Relaxed point defects in BaNiO3 (P63/mmc)

Each is one defect in a periodic cell, named by the atoms that it adds and removes. Nearby atoms may have rearranged, and its site needn't be the most stable one. Unless it was free, the lattice is the bulk crystal's, which may come from another functional.

One O vacancy (Ba16Ni16O47), relaxed in r2SCAN+U:
79
Lattice="-2.8252 4.8933 -9.558 0 0 -19.1159 -5.6503 -9.7866 0" pbc="T T T"
Ni -5.659 -0.025 -26.283
Ni -2.825 4.839 -26.269
O -7.232 -4.159 -25.108
O -5.651 -1.446 -25.07
O -4.414 0.71 -25.101
O -2.827 3.376 -24.949
O -7.227 -5.572 -22.686
Ba -5.648 -3.242 -22.721
O -4.403 -0.705 -22.698
Ba -2.829 1.659 -22.721
Ba -5.66 -6.494 -20.511
O -7.225 -4.171 -20.298
O -4.072 -4.184 -20.306
Ba -2.806 -1.621 -20.318
O -5.649 -1.434 -20.318
O -4.408 0.719 -20.302
O -1.243 0.733 -20.297
O -2.825 3.46 -20.33
Ni -5.65 -0.012 -19.115
Ni -2.817 4.875 -19.116
O -7.222 -5.664 -17.924
O -4.077 -5.666 -17.919
O -2.837 -3.487 -17.919
Ba -5.65 -3.303 -17.922
O -4.409 -0.733 -17.92
O -1.263 -0.656 -17.924
Ba -2.901 1.62 -17.92
Ni -5.65 -0.012 -16.724
Ni -2.817 4.875 -16.733
O -1.243 0.733 -15.552
O -7.225 -4.171 -15.55
O -4.073 -4.184 -15.532
Ba -2.806 -1.622 -15.523
O -5.649 -1.434 -15.521
O -4.407 0.719 -15.537
O -2.825 3.46 -15.518
Ba -5.659 -6.494 -15.333
Ni -5.653 -9.772 -14.333
Ni -2.824 -4.886 -14.336
O -7.227 -5.572 -13.162
O -5.65 -8.309 -13.132
O -4.07 -5.599 -13.138
O -2.826 -3.444 -13.142
Ba -5.648 -3.242 -13.121
O -4.404 -0.705 -13.141
O -1.252 -0.678 -13.125
Ba -2.829 1.659 -13.122
Ni -5.652 -9.758 -11.942
Ni -2.823 -4.885 -11.944
O -2.828 3.376 -10.899
Ba -2.817 -1.617 -10.789
O -5.651 -1.446 -10.769
Ba -5.67 -6.52 -10.738
O -7.232 -4.159 -10.741
O -4.068 -4.172 -10.745
O -4.414 0.71 -10.737
O -1.24 0.723 -10.729
Ni -5.659 -0.025 -9.556
Ni -2.825 4.839 -9.579
O -5.639 -8.372 -8.366
O -7.212 -5.551 -8.366
O -4.067 -5.627 -8.361
O -2.825 -3.465 -8.361
Ba -5.573 -3.273 -8.362
O -4.407 -0.737 -8.361
O -1.245 -0.735 -8.366
Ba -2.826 1.631 -8.362
Ba -5.67 -6.52 -5.989
O -4.068 -4.172 -5.978
O -1.24 0.723 -6.004
Ba -2.817 -1.617 -5.937
Ni -5.652 -9.758 -4.79
Ni -2.823 -4.885 -4.779
O -5.651 -8.309 -3.601
O -4.07 -5.599 -3.586
O -2.826 -3.444 -3.581
O -1.252 -0.678 -3.607
Ni -5.653 -9.771 -2.399
Ni -2.824 -4.886 -2.388
